Relaxed structures from a DFT study of interstitial Pt at the intrinsic stacking fault on (111) in Si (Fd-3m)

They can include metastable forms, forms that only their symmetry keeps from distorting, and reference structures, such as a clean host or a free molecule. Many lattices were held, and may come from another functional. Learned potentials proposed many of the starting structures, and made any amorphous part.

A periodic cell with the fault and a point defect at one site (1 Pt and 192 Si atoms), relaxed in r2SCAN:
193
Lattice="11.54 -6.6626 0 0 13.3252 0 0 0 25.1684" pbc="T T T"
Pt 10.503 -5.04 1.186
Si 3.887 0.023 2.325
Si 7.698 0.009 2.335
Si 5.784 3.348 2.336
Si 9.607 3.311 2.345
Si 0.041 6.686 2.326
Si 3.869 6.665 2.336
Si 7.735 6.686 2.321
Si 1.934 9.993 2.335
Si 5.747 9.996 2.345
Si 9.549 -3.221 2.416
Si 1.948 3.345 2.358
Si 0.062 13.211 2.417
Si 7.666 -4.419 3.148
Si 2.011 -1.123 3.138
Si 5.786 -1.11 3.125
Si 9.65 -1.029 3.138
Si 3.871 2.238 3.127
Si 7.685 2.219 3.129
Si 9.623 5.517 3.148
Si 1.95 5.564 3.127
Si 5.803 5.57 3.115
Si 0.009 8.897 3.125
Si 3.841 8.876 3.129
Si 0.065 2.257 3.233
Si 11.517 -4.455 5.546
Si 1.938 -1.112 5.491
Si 5.769 -1.111 5.482
Si 9.622 -1.097 5.492
Si 3.845 2.223 5.483
Si 7.686 2.218 5.485
Si 1.924 5.549 5.483
Si 9.607 5.535 5.497
Si 5.774 5.554 5.474
Si -0.001 8.883 5.482
Si 3.84 8.878 5.485
Si 7.674 8.884 5.497
Si 7.695 -2.216 6.265
Si 11.539 -2.217 6.278
Si 1.926 1.107 6.278
Si 5.765 1.108 6.268
Si 9.613 1.119 6.275
Si 3.851 4.444 6.263
Si 7.684 4.435 6.276
Si 1.918 7.77 6.269
Si 5.759 7.768 6.276
Si 9.588 7.757 6.278
Si 0.006 11.104 6.265
Si 3.853 11.097 6.275
Si 3.852 -2.224 8.626
Si 7.696 -2.218 8.618
Si 1.93 1.109 8.627
Si 5.769 1.11 8.621
Si 9.617 1.116 8.626
Si 0.002 4.448 8.627
Si 3.849 4.443 8.617
Si 7.69 4.439 8.627
Si 1.922 7.773 8.621
Si 5.766 7.771 8.627
Si 9.61 7.77 8.628
Si 0.004 11.105 8.618
Si 5.775 -3.332 9.41
Si 9.617 -3.33 9.407
Si 0.001 0.001 9.407
Si 3.85 -0.003 9.413
Si 7.694 0.002 9.408
Si 1.927 3.333 9.407
Si 5.768 3.329 9.411
Si 9.619 3.336 9.41
Si -0.001 6.667 9.413
Si 3.844 6.662 9.411
Si 7.688 6.66 9.414
Si 1.926 9.993 9.408
Si 5.772 -3.331 11.779
Si 9.617 -3.331 11.777
Si 0 0 11.777
Si 3.848 -0.001 11.781
Si 7.693 0.001 11.778
Si 1.925 3.333 11.777
Si 5.77 3.331 11.78
Si 9.618 3.334 11.779
Si 0 6.665 11.781
Si 3.846 6.663 11.78
Si 7.692 6.662 11.782
Si 1.924 9.993 11.778
Si 9.617 -5.552 12.569
Si 3.847 -2.222 12.568
Si 7.695 -2.219 12.569
Si 1.923 1.111 12.567
Si 5.77 1.111 12.572
Si 9.616 1.112 12.568
Si 0 4.442 12.567
Si 3.847 4.442 12.57
Si 7.693 4.441 12.569
Si 1.923 7.773 12.571
Si 5.769 7.774 12.569
Si 0.002 11.105 12.569
Si 9.616 -5.552 14.94
Si 3.845 -2.221 14.937
Si 7.693 -2.22 14.939
Si 1.922 1.111 14.937
Si 5.769 1.111 14.941
Si 9.616 1.109 14.938
Si 0 4.441 14.937
Si 3.848 4.443 14.938
Si 7.694 4.441 14.938
Si 1.922 7.772 14.941
Si 5.769 7.774 14.938
Si 0.001 11.104 14.939
Si 5.768 -3.329 15.722
Si 9.616 -3.331 15.726
Si 0 0 15.727
Si 3.844 0 15.725
Si 7.693 0.001 15.727
Si 11.538 -0.002 15.725
Si 1.925 3.333 15.721
Si 5.771 3.332 15.725
Si 9.617 3.33 15.722
Si 3.848 6.664 15.725
Si 7.692 6.662 15.726
Si 1.923 9.993 15.727
Si 5.765 -3.328 18.072
Si 9.615 -3.332 18.079
Si 3.841 0 18.077
Si 7.691 0 18.078
Si 11.537 -0.005 18.077
Si 1.928 3.334 18.071
Si 5.771 3.332 18.076
Si 9.617 3.326 18.072
Si 3.847 6.664 18.076
Si 7.689 6.66 18.078
Si 11.539 6.661 18.079
Si 1.922 9.992 18.078
Si 5.764 -1.108 18.857
Si 9.612 -1.112 18.864
Si 0.006 2.224 18.852
Si 3.849 2.222 18.856
Si 7.694 2.22 18.86
Si 9.614 5.545 18.852
Si 1.926 5.554 18.856
Si 5.767 5.55 18.865
Si -0.001 8.878 18.857
Si 3.846 8.884 18.86
Si 7.686 8.885 18.852
Si 1.92 12.212 18.864
Si 7.686 -4.438 21.203
Si 5.762 -1.105 21.209
Si 9.609 -1.111 21.22
Si 0.029 2.238 21.203
Si 3.855 2.224 21.208
Si 7.696 2.222 21.214
Si 5.764 5.548 21.221
Si 9.617 5.544 21.203
Si 1.93 5.557 21.208
Si 0.001 8.874 21.209
Si 3.849 8.885 21.214
Si 1.919 12.209 21.22
Si 9.637 -5.54 21.924
Si 3.845 -2.221 22.002
Si 7.678 -2.22 21.995
Si 1.94 1.109 21.99
Si 5.774 1.114 21.999
Si 9.616 1.109 22.002
Si 3.841 4.438 22.009
Si 7.691 4.442 22
Si 11.533 4.428 21.996
Si 0.007 4.457 21.99
Si 1.928 7.775 21.999
Si 5.769 7.77 22
Si 9.543 7.73 24.232
Si 7.613 -2.216 24.349
Si 11.532 -2.193 24.34
Si 1.943 1.089 24.339
Si 11.504 4.369 24.349
Si 5.771 1.113 24.355
Si 9.604 1.095 24.359
Si 3.812 4.422 24.369
Si 7.663 4.423 24.355
Si 1.926 7.773 24.355
Si 5.74 7.755 24.355
Si 3.828 11.101 24.359
Si 9.561 -3.23 25.075
Si 3.862 -0.004 25.138
Si 7.68 -0.004 25.147
Si 5.745 3.324 25.148
Si 3.828 6.644 25.148
Si 7.66 6.643 25.12
Si 0.005 6.678 25.138
Si 1.914 9.984 25.146
Si 0.06 13.227 25.075
Si 1.882 3.308 25.16
Si 9.576 3.307 25.157
Si 5.729 9.97 25.157

A periodic cell with the fault and a point defect at one site (1 Pt and 192 Si atoms), relaxed in r2SCAN:
193
Lattice="11.54 -6.6626 0 0 13.3252 0 0 0 25.1684" pbc="T T T"
Pt 0.997 1.646 1.173
Si 5.758 -3.316 2.336
Si 3.809 0.022 2.322
Si 7.675 0.002 2.336
Si 11.503 0.021 2.326
Si 5.795 3.331 2.346
Si 9.609 3.329 2.336
Si 3.844 6.67 2.337
Si 7.656 6.684 2.326
Si 1.935 9.972 2.346
Si 9.593 -3.318 2.361
Si 1.994 3.438 2.414
Si 11.484 6.549 2.416
Si 7.671 -4.427 3.128
Si 5.741 -1.093 3.114
Si 9.593 -1.099 3.128
Si 3.876 2.241 3.147
Si 7.702 2.213 3.129
Si 11.534 2.232 3.126
Si 9.535 5.54 3.137
Si 1.894 5.629 3.138
Si 5.757 5.551 3.126
Si 3.858 8.88 3.129
Si 1.921 12.179 3.148
Si 11.475 -4.407 3.242
Si 7.699 -4.442 5.484
Si 5.77 -1.11 5.474
Si 9.62 -1.115 5.483
Si 3.87 2.219 5.496
Si 7.703 2.214 5.485
Si 5.774 5.549 5.482
Si 9.607 5.548 5.491
Si 1.922 5.563 5.491
Si 0.005 8.881 5.482
Si 3.857 8.879 5.485
Si 1.937 12.195 5.497
Si 0.027 2.206 5.552
Si 3.86 -2.23 6.277
Si 7.693 -2.221 6.263
Si 1.957 1.091 6.28
Si 5.785 1.104 6.276
Si 9.626 1.105 6.269
Si 0.005 4.444 6.279
Si 3.848 4.445 6.265
Si 7.691 4.433 6.276
Si 11.538 4.439 6.265
Si 1.93 7.779 6.276
Si 5.779 7.768 6.269
Si 9.617 7.767 6.279
Si 3.854 -2.226 8.627
Si 7.694 -2.222 8.618
Si 1.934 1.104 8.629
Si 5.778 1.106 8.627
Si 9.622 1.108 8.622
Si 0.001 4.446 8.629
Si 3.848 4.442 8.619
Si 7.692 4.437 8.626
Si 1.927 7.776 8.626
Si 5.774 7.769 8.622
Si 9.614 7.769 8.629
Si 0 11.103 8.619
Si 5.776 -3.336 9.412
Si 9.617 -3.332 9.408
Si 0.003 -0.002 9.407
Si 3.856 -0.005 9.415
Si 7.7 -0.003 9.412
Si 1.926 3.329 9.407
Si 5.769 3.328 9.41
Si 9.619 3.329 9.409
Si 0.005 6.665 9.414
Si 3.85 6.662 9.409
Si 7.693 6.657 9.414
Si 1.926 9.996 9.41
Si 5.774 -3.335 11.781
Si 9.619 -3.332 11.778
Si 0.004 -0.002 11.778
Si 3.853 -0.003 11.783
Si 7.699 -0.002 11.781
Si 1.927 3.329 11.778
Si 5.772 3.33 11.78
Si 9.62 3.329 11.779
Si 0.004 6.662 11.782
Si 3.851 6.661 11.779
Si 7.696 6.66 11.782
Si 1.926 9.993 11.78
Si 9.621 -5.554 12.568
Si 3.85 -2.224 12.57
Si 7.696 -2.223 12.57
Si 1.928 1.108 12.57
Si 5.775 1.109 12.57
Si 9.621 1.109 12.572
Si 0.003 4.439 12.568
Si 3.849 4.44 12.57
Si 7.697 4.439 12.569
Si 1.928 7.772 12.569
Si 5.773 7.77 12.572
Si 0.003 11.103 12.57
Si 9.621 -5.554 14.938
Si 3.85 -2.224 14.939
Si 7.695 -2.222 14.939
Si 1.928 1.108 14.941
Si 5.774 1.109 14.939
Si 9.621 1.108 14.942
Si 0.004 4.438 14.938
Si 3.85 4.44 14.94
Si 7.699 4.439 14.938
Si 1.928 7.769 14.938
Si 5.775 7.771 14.942
Si 0.003 11.102 14.94
Si 5.773 -3.333 15.726
Si 9.619 -3.332 15.722
Si 0.004 -0.002 15.727
Si 3.852 -0.003 15.727
Si 7.696 -0.001 15.726
Si 1.927 3.329 15.727
Si 5.776 3.331 15.723
Si 9.621 3.329 15.727
Si 0.006 6.658 15.726
Si 3.851 6.66 15.727
Si 7.7 6.66 15.726
Si 1.927 9.99 15.723
Si 5.771 -3.333 18.077
Si 9.615 -3.33 18.072
Si 0.004 -0.003 18.08
Si 3.854 -0.004 18.079
Si 7.695 0 18.076
Si 1.928 3.329 18.079
Si 5.778 3.332 18.073
Si 9.621 3.328 18.079
Si 0.006 6.656 18.077
Si 3.852 6.66 18.079
Si 7.702 6.661 18.077
Si 1.926 9.987 18.073
Si 7.694 -4.442 18.856
Si 11.537 -4.44 18.853
Si 5.776 -1.114 18.866
Si 9.617 -1.11 18.856
Si 3.857 2.22 18.853
Si 7.697 2.22 18.861
Si 1.931 5.549 18.865
Si 9.623 5.547 18.865
Si 5.779 5.552 18.857
Si 0.004 8.876 18.857
Si 3.849 8.881 18.861
Si 1.929 12.206 18.853
Si 11.514 -4.427 21.203
Si 5.779 -1.116 21.222
Si 9.612 -1.106 21.208
Si 3.856 2.223 21.204
Si 7.693 2.221 21.215
Si 1.933 5.55 21.22
Si 9.624 5.545 21.22
Si 5.78 5.556 21.209
Si 0.002 8.873 21.209
Si 3.846 8.883 21.215
Si 7.687 8.885 21.208
Si 1.926 12.206 21.205
Si 1.906 1.121 21.928
Si 3.852 -2.222 22.001
Si 7.702 -2.226 22.01
Si 11.535 -2.207 21.99
Si 5.774 1.106 22.001
Si 9.614 1.111 21.999
Si 3.865 4.441 21.995
Si 7.698 4.44 22.003
Si 1.927 7.77 22.003
Si 5.769 7.775 21.999
Si 9.602 7.77 21.99
Si 0.01 11.089 21.996
Si 1.997 1.066 24.237
Si 3.932 4.446 24.349
Si 0.01 4.469 24.339
Si 9.598 7.75 24.339
Si 0.038 11.027 24.349
Si 3.88 -2.24 24.356
Si 7.73 -2.243 24.37
Si 5.802 1.091 24.356
Si 9.615 1.108 24.355
Si 7.715 4.437 24.359
Si 1.938 7.757 24.359
Si 5.77 7.774 24.355
Si 5.798 -3.341 25.148
Si 3.881 -0.02 25.121
Si 7.714 -0.02 25.148
Si 11.538 0.015 25.138
Si 9.629 3.319 25.148
Si 1.984 3.433 25.072
Si 11.483 6.559 25.071
Si 3.863 6.658 25.148
Si 7.679 6.657 25.138
Si 9.661 -3.357 25.162
Si 5.814 3.305 25.158
Si 1.968 9.968 25.158

A periodic cell with the fault and a point defect at one site (1 Pt and 192 Si atoms), relaxed in r2SCAN:
193
Lattice="11.54 -6.6626 0 0 13.3252 0 0 0 25.1684" pbc="T T T"
Si 9.611 -3.329 2.331
Si 0.001 0.001 2.329
Si 3.846 0.004 2.342
Si 7.69 0.001 2.329
Si 11.535 0.003 2.331
Si 1.926 3.329 2.342
Si 5.766 3.33 2.342
Si 9.62 3.333 2.331
Si 3.846 6.66 2.329
Si 7.696 6.665 2.331
Si 1.922 9.989 2.331
Si 5.77 9.989 2.331
Si 7.693 -4.442 3.123
Si 11.534 -4.44 3.11
Si 5.77 -1.116 3.11
Si 9.611 -1.108 3.114
Si 3.846 2.221 3.147
Si 7.698 2.223 3.11
Si 1.918 5.556 3.11
Si 5.773 5.556 3.11
Si 9.62 5.555 3.114
Si -0.001 8.884 3.123
Si 3.846 8.878 3.114
Si 1.922 12.21 3.11
Si 7.692 -4.442 5.481
Si 11.529 -4.446 5.46
Si 5.777 -1.117 5.46
Si 9.61 -1.107 5.468
Si 3.846 2.221 5.512
Si 7.702 2.217 5.46
Si 1.921 5.562 5.46
Si 5.771 5.562 5.46
Si 9.622 5.556 5.468
Si -0.001 8.883 5.481
Si 3.846 8.876 5.467
Si 1.914 12.208 5.46
Si 11.537 -2.22 6.228
Si 1.9 1.097 6.246
Si 5.792 1.097 6.247
Si 7.695 4.443 6.229
Si 3.846 4.468 6.247
Si 3.846 11.101 6.228
Si 7.694 -2.222 6.266
Si 9.618 1.109 6.266
Si 11.537 4.441 6.265
Si 1.923 7.775 6.265
Si 5.769 7.775 6.266
Si 9.614 7.772 6.265
Si 9.613 -5.55 8.623
Si 7.69 -2.224 8.623
Si 11.479 -2.189 8.572
Si 5.873 1.049 8.59
Si 1.82 1.051 8.589
Si 9.62 1.114 8.623
Si 7.75 4.475 8.573
Si 3.845 4.562 8.591
Si 1.919 7.771 8.623
Si 5.775 7.775 8.623
Si 3.843 11.036 8.572
Si 0 11.1 8.623
Pt 3.846 2.22 9.193
Si 9.605 -3.334 9.408
Si 3.847 -0.152 9.45
Si 11.537 0.007 9.408
Si 9.626 3.329 9.408
Si 1.792 3.408 9.449
Si 7.696 6.672 9.408
Si 1.914 9.985 9.408
Si 5.774 9.988 9.408
Si 7.735 -0.023 9.451
Si 5.9 3.407 9.451
Si 11.499 6.639 9.451
Si 3.848 6.711 9.451
Si 9.616 -3.327 11.783
Si 3.846 -0.038 11.806
Si 7.697 -0.002 11.812
Si 11.536 -0.001 11.783
Si 1.89 3.35 11.805
Si 9.617 3.335 11.784
Si 5.803 3.35 11.806
Si 3.846 6.666 11.812
Si 7.696 6.661 11.784
Si 11.536 6.66 11.812
Si 1.926 9.991 11.783
Si 5.767 9.992 11.784
Si 9.611 -5.546 12.582
Si 7.69 -2.228 12.582
Si 11.519 -2.209 12.607
Si 1.927 1.113 12.569
Si 5.765 1.113 12.569
Si 9.621 1.116 12.582
Si 3.846 4.436 12.569
Si 7.715 4.454 12.607
Si 1.915 7.774 12.582
Si 5.777 7.774 12.582
Si 0.003 11.097 12.582
Si 3.846 11.079 12.607
Si 1.924 1.111 14.943
Si 5.769 1.111 14.942
Si 3.846 4.441 14.942
Si 9.615 -5.549 14.954
Si 7.691 -2.223 14.954
Si 11.53 -2.215 14.97
Si 9.617 1.113 14.954
Si 7.702 4.447 14.97
Si 1.92 7.772 14.954
Si 5.773 7.772 14.954
Si 0.002 11.102 14.954
Si 3.846 11.093 14.97
Si 9.612 -3.332 15.749
Si 0.001 0.001 15.735
Si 3.847 -0.001 15.735
Si 7.692 0.001 15.735
Si 11.538 0.005 15.749
Si 1.922 3.332 15.735
Si 5.771 3.332 15.735
Si 9.622 3.331 15.749
Si 3.847 6.661 15.735
Si 7.696 6.667 15.749
Si 1.92 9.99 15.749
Si 5.773 9.99 15.749
Si 5.771 -3.333 18.099
Si 9.614 -3.332 18.099
Si 0 0 18.089
Si 3.846 0.001 18.088
Si 7.692 0 18.089
Si 1.924 3.331 18.088
Si 5.769 3.331 18.089
Si 9.618 3.33 18.099
Si -0.001 6.665 18.099
Si 3.846 6.662 18.089
Si 7.693 6.665 18.099
Si 1.921 9.992 18.099
Si 7.693 -4.442 18.883
Si 1.924 -1.109 18.874
Si 5.769 -1.109 18.874
Si 9.615 -1.11 18.876
Si 0.001 2.221 18.874
Si 3.846 2.221 18.873
Si 7.692 2.221 18.874
Si 1.924 5.551 18.874
Si 5.769 5.551 18.874
Si 9.617 5.553 18.876
Si 0 8.884 18.883
Si 3.847 8.882 18.876
Si 7.693 -4.442 21.234
Si 1.923 -1.109 21.228
Si 5.769 -1.109 21.228
Si 9.616 -1.11 21.23
Si 0.001 2.221 21.228
Si 3.846 2.221 21.227
Si 7.691 2.221 21.228
Si 1.924 5.551 21.228
Si 5.769 5.551 21.228
Si 9.616 5.552 21.23
Si -0.001 8.883 21.234
Si 3.846 8.883 21.23
Si 9.618 -5.552 22.012
Si 3.846 -2.22 22.013
Si 7.692 -2.22 22.012
Si 1.924 1.111 22.012
Si 5.768 1.111 22.012
Si 9.615 1.111 22.012
Si 0 4.441 22.013
Si 3.846 4.44 22.012
Si 7.692 4.441 22.013
Si 1.923 7.772 22.012
Si 5.769 7.772 22.012
Si 0.001 11.105 22.012
Si 9.617 -5.551 24.364
Si 3.846 -2.22 24.368
Si 7.691 -2.22 24.364
Si 1.924 1.111 24.366
Si 5.768 1.112 24.366
Si 9.614 1.111 24.364
Si 0 4.441 24.368
Si 3.846 4.44 24.366
Si 7.692 4.441 24.368
Si 1.922 7.771 24.364
Si 5.769 7.771 24.364
Si 0.001 11.105 24.364
Si 9.614 -3.33 25.147
Si 0 0.001 25.145
Si 7.691 0.001 25.145
Si 11.537 0.001 25.147
Si 9.618 3.333 25.147
Si 3.846 6.661 25.145
Si 7.695 6.664 25.147
Si 1.923 9.991 25.147
Si 5.769 9.992 25.147
Si 3.846 0.002 25.154
Si 1.924 3.33 25.154
Si 5.768 3.331 25.155

A periodic cell with the fault and a point defect at one site (1 Pt and 192 Si atoms), relaxed in r2SCAN:
193
Lattice="11.54 -6.6626 0 0 13.3252 0 0 0 25.1684" pbc="T T T"
Si 9.604 -3.325 2.318
Si 3.844 0.001 2.327
Si 7.684 0.005 2.324
Si 11.536 0 2.328
Si 1.919 3.335 2.328
Si 5.772 3.338 2.319
Si 9.613 3.332 2.33
Si 3.843 6.664 2.33
Si 7.69 6.665 2.328
Si 11.534 6.663 2.328
Si 1.918 9.987 2.319
Si 5.76 9.998 2.324
Si 7.683 -4.437 3.103
Si 11.526 -4.434 3.096
Si 5.767 -1.109 3.114
Si 9.606 -1.105 3.102
Si 3.853 2.228 3.095
Si 7.689 2.224 3.113
Si 11.536 2.22 3.111
Si 1.921 5.555 3.115
Si 5.768 5.555 3.111
Si 9.613 5.552 3.115
Si 3.841 8.884 3.113
Si 1.92 12.205 3.096
Si 11.5 -4.42 5.444
Si 3.856 2.233 5.444
Si 1.917 12.199 5.444
Si 5.769 -1.111 5.469
Si 9.601 -1.101 5.453
Si 7.687 2.225 5.468
Si 11.535 2.219 5.465
Si 9.613 5.55 5.469
Si 1.923 5.555 5.469
Si 5.768 5.557 5.465
Si 3.839 8.886 5.469
Si 7.676 8.891 5.453
Si 1.902 1.122 6.125
Si 11.523 -2.201 6.233
Si 9.59 7.776 6.233
Si 3.846 -2.218 6.252
Si 7.692 -2.221 6.255
Si 5.766 1.109 6.252
Si 9.61 1.114 6.251
Si 3.85 4.445 6.254
Si 7.689 4.444 6.256
Si 11.538 4.436 6.254
Si 1.919 7.775 6.256
Si 5.763 7.776 6.251
Si 2.011 1.054 8.415
Si 7.712 -2.233 8.613
Si 11.524 -2.191 8.578
Si 5.796 1.096 8.608
Si 9.617 1.109 8.606
Si 3.894 4.448 8.61
Si 7.704 4.441 8.611
Si 1.928 7.762 8.611
Si 5.77 7.771 8.606
Si 9.582 7.77 8.578
Si 0.016 11.058 8.611
Si 3.872 11.086 8.608
Si 1.932 3.422 9.313
Si 11.466 6.608 9.313
Si 5.791 -3.344 9.4
Si 9.639 -3.345 9.402
Si 3.88 -0.021 9.38
Si 7.713 -0.014 9.4
Si 11.535 0.011 9.402
Si 5.794 3.313 9.404
Si 9.619 3.319 9.401
Si 3.857 6.664 9.401
Si 7.681 6.66 9.402
Si 1.95 9.98 9.404
Pt 1.27 1.488 10.594
Si 5.794 -3.346 11.774
Si 9.642 -3.346 11.778
Si 3.887 -0.025 11.798
Si 7.717 -0.014 11.774
Si 11.537 0.01 11.777
Si 5.794 3.313 11.774
Si 9.619 3.318 11.773
Si 1.934 3.429 11.849
Si 11.461 6.604 11.848
Si 3.859 6.666 11.773
Si 7.683 6.659 11.777
Si 1.95 9.981 11.774
Si 7.714 -2.234 12.566
Si 11.528 -2.192 12.604
Si 5.802 1.094 12.571
Si 9.619 1.109 12.573
Si 7.704 4.44 12.569
Si 3.892 4.45 12.568
Si 1.93 7.763 12.569
Si 5.771 7.77 12.573
Si 9.585 7.768 12.604
Si 0.014 11.06 12.567
Si 3.876 11.083 12.571
Si 2.026 1.05 12.768
Si 3.84 -2.218 14.943
Si 7.688 -2.218 14.941
Si 5.764 1.113 14.943
Si 9.607 1.115 14.945
Si 3.849 4.446 14.943
Si 7.689 4.446 14.943
Si 11.537 4.437 14.942
Si 1.917 7.773 14.943
Si 5.76 7.778 14.945
Si 11.52 -2.205 14.97
Si 9.592 7.781 14.97
Si 1.891 1.128 15.071
Si 5.764 -3.326 15.733
Si 3.845 0 15.748
Si 7.685 0.001 15.733
Si 11.53 0.014 15.744
Si 5.768 3.333 15.734
Si 9.611 3.335 15.734
Si 3.84 6.665 15.734
Si 7.676 6.664 15.744
Si 1.92 9.994 15.734
Si 9.602 -3.324 15.751
Si 1.914 3.368 15.76
Si 11.503 6.651 15.76
Si 5.765 -3.328 18.087
Si 9.607 -3.327 18.099
Si 3.845 0 18.098
Si 7.687 0.002 18.086
Si 11.533 0.01 18.095
Si 1.917 3.348 18.106
Si 5.766 3.333 18.087
Si 9.61 3.334 18.088
Si 3.84 6.666 18.088
Si 7.681 6.663 18.095
Si 11.521 6.658 18.106
Si 1.919 9.996 18.087
Si 11.533 -4.438 18.873
Si 5.768 -1.11 18.875
Si 9.61 -1.104 18.875
Si 3.841 2.226 18.872
Si 7.688 2.222 18.87
Si 11.534 2.229 18.874
Si 1.916 5.566 18.882
Si 5.76 5.553 18.874
Si 9.601 5.55 18.882
Si 3.842 8.887 18.87
Si 7.685 8.885 18.875
Si 1.916 12.216 18.872
Si 11.534 -4.439 21.226
Si 5.765 -1.108 21.226
Si 9.61 -1.106 21.227
Si 3.841 2.225 21.225
Si 7.688 2.223 21.224
Si 11.534 2.226 21.227
Si 1.917 5.56 21.231
Si 5.762 5.554 21.227
Si 9.607 5.553 21.231
Si 3.842 8.886 21.224
Si 7.685 8.886 21.227
Si 1.917 12.217 21.225
Si 9.61 -5.549 22.008
Si 3.841 -2.218 22.006
Si 7.687 -2.218 22.008
Si 11.534 -2.217 22.007
Si 1.918 1.113 22.008
Si 5.764 1.114 22.006
Si 9.611 1.115 22.009
Si 3.839 4.445 22.01
Si 7.685 4.443 22.009
Si 11.533 4.446 22.01
Si 1.918 7.779 22.009
Si 5.763 7.775 22.009
Si 9.61 -5.549 24.36
Si 7.685 -2.217 24.359
Si 11.534 -2.218 24.36
Si 1.918 1.113 24.362
Si 5.764 1.114 24.358
Si 9.611 1.113 24.362
Si 3.841 4.445 24.362
Si 7.689 4.444 24.359
Si 11.534 4.444 24.362
Si 1.918 7.774 24.359
Si 5.764 7.775 24.362
Si 3.839 11.107 24.358
Si 11.534 -6.66 25.143
Si 5.762 -3.328 25.141
Si 9.608 -3.327 25.137
Si 3.842 0.002 25.142
Si 7.686 0.005 25.141
Si 11.535 0.002 25.144
Si 1.917 3.335 25.143
Si 5.767 3.336 25.138
Si 9.611 3.334 25.145
Si 3.841 6.665 25.145
Si 7.689 6.665 25.143
Si 1.918 9.993 25.138
